Relaxed structures: Fm-3m MgS(100) on Fm-3m BaO(100)

9 cells of MgS(100) on 8 of BaO(100), with [01-1] along [001]; the film is strained by +0.4% and +0.4% in the plane and +0.0% along its normal. The learned potential PET-MAD placed the film on the substrate, for up to three pairs of terminations. DFT then relaxed up to 6 Å on each side of the interface, with the rest of the substrate held and the rest of the film rigid, and the same atoms of each slab alone.

The interface (56 Ba, 63 Mg, 56 O and 63 S atoms), relaxed in r2SCAN+rVV10:
238
Lattice="7.8013 7.8013 0 -7.8013 7.8013 0 0 0 50.4" pbc="T T F"
Ba -0.001 3.9 7.41
Ba 3.9 3.899 7.41
Ba -3.901 7.8 7.41
Ba -0.001 7.8 7.41
Ba 3.9 7.8 7.41
Ba 7.801 7.8 7.41
Ba 0 11.701 7.41
Ba 3.9 11.701 7.41
O -1.955 5.843 7.549
O 1.946 5.843 7.549
O -5.856 9.743 7.549
O -1.955 9.743 7.549
O 1.945 9.743 7.549
O 5.846 9.743 7.549
O -1.955 13.644 7.549
O 1.946 13.644 7.549
Ba -1.947 1.954 10.14
Ba 1.953 1.954 10.14
O -0.007 3.905 10.082
O 3.893 3.905 10.082
Ba -5.848 5.855 10.14
Ba -1.947 5.855 10.14
Ba 1.953 5.855 10.14
Ba 5.854 5.855 10.14
O -3.908 7.806 10.082
O -0.007 7.806 10.082
O 3.893 7.806 10.082
O 7.794 7.806 10.082
Ba -1.947 9.755 10.14
Ba 1.953 9.755 10.14
O -0.007 11.706 10.082
O 3.893 11.706 10.082
Ba 0 0 12.92
O -1.95 1.95 12.92
O 1.95 1.95 12.92
Ba -3.901 3.901 12.92
Ba 0 3.901 12.92
Ba 3.901 3.901 12.92
O -5.851 5.851 12.92
O -1.95 5.851 12.92
O 1.95 5.851 12.92
O 5.851 5.851 12.92
Ba -3.901 7.801 12.92
Ba 0 7.801 12.92
Ba 3.901 7.801 12.92
O -1.95 9.752 12.92
O 1.95 9.752 12.92
Ba 0 11.702 12.92
O 0 0 15.678
Ba -1.95 1.95 15.678
Ba 1.95 1.95 15.678
O -3.901 3.901 15.678
O 0 3.901 15.678
O 3.901 3.901 15.678
Ba -5.851 5.851 15.678
Ba -1.95 5.851 15.678
Ba 1.95 5.851 15.678
Ba 5.851 5.851 15.678
O -3.901 7.801 15.678
O 0 7.801 15.678
O 3.901 7.801 15.678
Ba -1.95 9.752 15.678
Ba 1.95 9.752 15.678
O 0 11.702 15.678
Ba 0 0 18.437
O -1.95 1.95 18.437
O 1.95 1.95 18.437
Ba -3.901 3.901 18.437
Ba 0 3.901 18.437
Ba 3.901 3.901 18.437
O -5.851 5.851 18.437
O -1.95 5.851 18.437
O 1.95 5.851 18.437
O 5.851 5.851 18.437
Ba -3.901 7.801 18.437
Ba 0 7.801 18.437
Ba 3.901 7.801 18.437
O -1.95 9.752 18.437
O 1.95 9.752 18.437
Ba 0 11.702 18.437
Ba 1.952 1.953 21.207
O -3.88 3.922 21.227
Ba -1.949 5.853 21.209
Ba 1.952 5.872 21.221
Ba 5.852 5.852 21.209
O -0.019 7.784 21.223
O 3.923 7.784 21.223
Ba -1.93 9.753 21.223
Ba 1.951 9.752 21.175
Ba 5.832 9.753 21.222
O -0.017 11.725 21.226
Ba 1.951 13.634 21.224
O 3.856 3.854 21.35
O 0.049 0.049 21.356
O 0.049 3.855 21.35
O -3.948 7.85 21.355
O 1.956 9.757 23.685
O -1.944 5.859 23.768
O 1.954 5.905 23.773
O 5.855 5.858 23.768
O -1.896 9.762 23.776
O 5.812 9.755 23.777
O 1.961 13.612 23.781
Ba -0.05 3.957 23.989
Ba -3.85 7.745 23.991
Ba 0.019 7.823 23.959
Ba 3.881 7.821 23.958
Ba 7.746 7.753 23.991
Ba 0.023 11.686 23.96
Ba 3.883 11.682 23.96
Ba -3.842 11.755 23.989
O 1.958 1.969 24.573
Mg 1.96 1.976 26.498
S -0.641 1.99 27.292
S -3.231 4.597 27.318
S 1.964 4.595 27.29
S -5.837 7.186 27.293
S -0.642 7.185 27.32
S 4.57 7.186 27.32
S -3.232 9.791 27.291
S 1.965 9.793 27.286
S -0.643 12.398 27.318
Mg 1.964 7.145 27.509
Mg -0.683 9.79 27.507
Mg 4.611 9.79 27.506
Mg 1.964 12.438 27.503
Mg -0.632 4.588 27.587
Mg 4.56 4.588 27.586
Mg -3.239 7.196 27.59
Mg 7.168 7.195 27.591
Mg -0.563 1.991 29.934
Mg 1.964 4.516 29.932
Mg -5.837 7.264 29.935
Mg -3.311 9.793 29.933
Mg 1.964 9.793 29.925
S 1.964 1.99 30.044
Mg -3.25 4.577 29.977
S -0.645 4.6 30.028
S 4.573 4.599 30.028
S -3.228 7.183 30.029
Mg -0.623 7.204 29.979
S 1.964 7.179 30.001
Mg 4.551 7.204 29.979
S 7.156 7.183 30.029
S -0.649 9.792 30
S 4.577 9.792 30
Mg -0.623 12.379 29.977
S 1.964 12.405 29.999
S -0.636 1.991 32.589
Mg 1.964 1.991 32.589
S -3.237 4.591 32.589
Mg -0.636 4.591 32.589
S 1.964 4.591 32.589
Mg 4.564 4.591 32.589
S -5.837 7.191 32.589
Mg -3.237 7.191 32.589
S -0.636 7.191 32.589
Mg 1.964 7.191 32.589
S 4.564 7.191 32.589
Mg 7.165 7.191 32.589
S -3.237 9.792 32.589
Mg -0.636 9.792 32.589
S 1.964 9.792 32.589
Mg 4.564 9.792 32.589
S -0.636 12.392 32.589
Mg 1.964 12.392 32.589
Mg -0.636 1.991 35.179
S 1.964 1.991 35.179
Mg -3.237 4.591 35.179
S -0.636 4.591 35.179
Mg 1.964 4.591 35.179
S 4.564 4.591 35.179
Mg -5.837 7.191 35.179
S -3.237 7.191 35.179
Mg -0.636 7.191 35.179
S 1.964 7.191 35.179
Mg 4.564 7.191 35.179
S 7.165 7.191 35.179
Mg -3.237 9.792 35.179
S -0.636 9.792 35.179
Mg 1.964 9.792 35.179
S 4.564 9.792 35.179
Mg -0.636 12.392 35.179
S 1.964 12.392 35.179
S -0.636 1.991 37.769
Mg 1.964 1.991 37.769
S -3.237 4.591 37.769
Mg -0.636 4.591 37.769
S 1.964 4.591 37.769
Mg 4.564 4.591 37.769
S -5.837 7.191 37.769
Mg -3.237 7.191 37.769
S -0.636 7.191 37.769
Mg 1.964 7.191 37.769
S 4.564 7.191 37.769
Mg 7.165 7.191 37.769
S -3.237 9.792 37.769
Mg -0.636 9.792 37.769
S 1.964 9.792 37.769
Mg 4.564 9.792 37.769
S -0.636 12.392 37.769
Mg 1.964 12.392 37.769
S 1.964 1.988 40.327
S -0.637 4.588 40.327
S 4.564 4.588 40.327
S -3.237 7.189 40.327
S 1.964 7.189 40.327
S 7.165 7.189 40.327
S -0.637 9.789 40.327
S 4.564 9.789 40.327
S 1.964 12.39 40.327
Mg -0.635 1.99 40.405
Mg -3.236 4.59 40.405
Mg 1.965 4.59 40.405
Mg -5.836 7.191 40.405
Mg -0.635 7.191 40.405
Mg 4.566 7.191 40.405
Mg -3.236 9.791 40.405
Mg 1.965 9.791 40.405
Mg -0.635 12.392 40.405
Mg 1.963 1.99 42.83
Mg -0.637 4.591 42.83
Mg 4.564 4.591 42.83
Mg -3.238 7.191 42.83
Mg 1.963 7.191 42.83
Mg 7.164 7.191 42.83
Mg -0.637 9.791 42.83
Mg 4.564 9.791 42.83
Mg 1.963 12.392 42.83
S -0.637 1.988 43.011
S -3.237 4.588 43.011
S 1.964 4.588 43.011
S -5.838 7.189 43.011
S -0.637 7.189 43.011
S 4.564 7.189 43.011
S -3.237 9.789 43.011
S 1.964 9.789 43.011
S -0.637 12.39 43.011

The strained slab of Fm-3m MgS(100) alone (63 Mg and 63 S atoms), relaxed in r2SCAN+rVV10:
126
Lattice="7.8013 7.8013 0 -7.8013 7.8013 0 0 0 28.8" pbc="T T F"
S -0.635 1.99 6.554
S -3.235 4.591 6.554
S 1.966 4.59 6.554
S -5.835 7.191 6.554
S -0.634 7.191 6.553
S 4.566 7.191 6.554
S -3.235 9.792 6.554
S 1.966 9.791 6.554
S -0.634 12.392 6.554
Mg 1.966 1.991 6.74
Mg -0.634 4.591 6.74
Mg 4.566 4.592 6.74
Mg -3.235 7.192 6.74
Mg 1.966 7.192 6.74
Mg 7.167 7.192 6.74
Mg -0.635 9.792 6.74
Mg 4.566 9.793 6.74
Mg 1.966 12.393 6.74
Mg -0.634 1.992 9.175
S 1.966 1.992 9.239
Mg -3.235 4.592 9.175
S -0.634 4.592 9.239
Mg 1.966 4.592 9.175
S 4.567 4.592 9.239
Mg -5.835 7.193 9.175
S -3.235 7.192 9.239
Mg -0.634 7.193 9.175
S 1.966 7.192 9.239
Mg 4.567 7.192 9.175
S 7.167 7.192 9.239
Mg -3.235 9.793 9.175
S -0.634 9.793 9.239
Mg 1.966 9.793 9.175
S 4.567 9.793 9.239
Mg -0.634 12.394 9.175
S 1.966 12.393 9.239
S -0.634 1.994 11.811
Mg 1.966 1.994 11.811
S -3.234 4.595 11.811
Mg -0.634 4.595 11.811
S 1.966 4.595 11.811
Mg 4.567 4.595 11.811
S -5.835 7.195 11.811
Mg -3.235 7.195 11.811
S -0.634 7.195 11.811
Mg 1.966 7.195 11.811
S 4.567 7.195 11.811
Mg 7.167 7.195 11.811
S -3.234 9.796 11.811
Mg -0.634 9.796 11.811
S 1.966 9.796 11.811
Mg 4.567 9.796 11.811
S -0.634 12.396 11.811
Mg 1.966 12.396 11.811
Mg -0.634 1.994 14.4
S 1.966 1.994 14.4
Mg -3.234 4.595 14.4
S -0.634 4.595 14.4
Mg 1.966 4.595 14.4
S 4.567 4.595 14.4
Mg -5.835 7.195 14.4
S -3.235 7.195 14.4
Mg -0.634 7.195 14.4
S 1.966 7.195 14.4
Mg 4.567 7.195 14.4
S 7.167 7.195 14.4
Mg -3.234 9.796 14.4
S -0.634 9.796 14.4
Mg 1.966 9.796 14.4
S 4.567 9.796 14.4
Mg -0.634 12.396 14.4
S 1.966 12.396 14.4
S -0.634 1.994 16.99
Mg 1.966 1.994 16.99
S -3.234 4.595 16.99
Mg -0.634 4.595 16.99
S 1.966 4.595 16.99
Mg 4.567 4.595 16.99
S -5.835 7.195 16.99
Mg -3.235 7.195 16.99
S -0.634 7.195 16.99
Mg 1.966 7.195 16.99
S 4.567 7.195 16.99
Mg 7.167 7.195 16.99
S -3.234 9.796 16.99
Mg -0.634 9.796 16.99
S 1.966 9.796 16.99
Mg 4.567 9.796 16.99
S -0.634 12.396 16.99
Mg 1.966 12.396 16.99
S 1.966 1.992 19.548
S -0.634 4.592 19.548
S 4.567 4.592 19.548
S -3.235 7.192 19.548
S 1.966 7.192 19.548
S 7.167 7.192 19.548
S -0.634 9.793 19.548
S 4.567 9.793 19.548
S 1.966 12.393 19.548
Mg -0.633 1.994 19.626
Mg -3.234 4.594 19.626
Mg 1.967 4.594 19.626
Mg -5.834 7.194 19.626
Mg -0.633 7.194 19.626
Mg 4.568 7.194 19.626
Mg -3.233 9.795 19.626
Mg 1.967 9.795 19.626
Mg -0.633 12.395 19.626
Mg 1.965 1.994 22.051
Mg -0.635 4.594 22.051
Mg 4.566 4.594 22.051
Mg -3.236 7.195 22.051
Mg 1.965 7.195 22.051
Mg 7.166 7.195 22.051
Mg -0.635 9.795 22.051
Mg 4.566 9.795 22.051
Mg 1.965 12.396 22.051
S -0.634 1.992 22.233
S -3.235 4.592 22.233
S 1.966 4.592 22.233
S -5.835 7.192 22.233
S -0.634 7.192 22.233
S 4.567 7.192 22.233
S -3.235 9.793 22.233
S 1.966 9.793 22.233
S -0.634 12.393 22.233
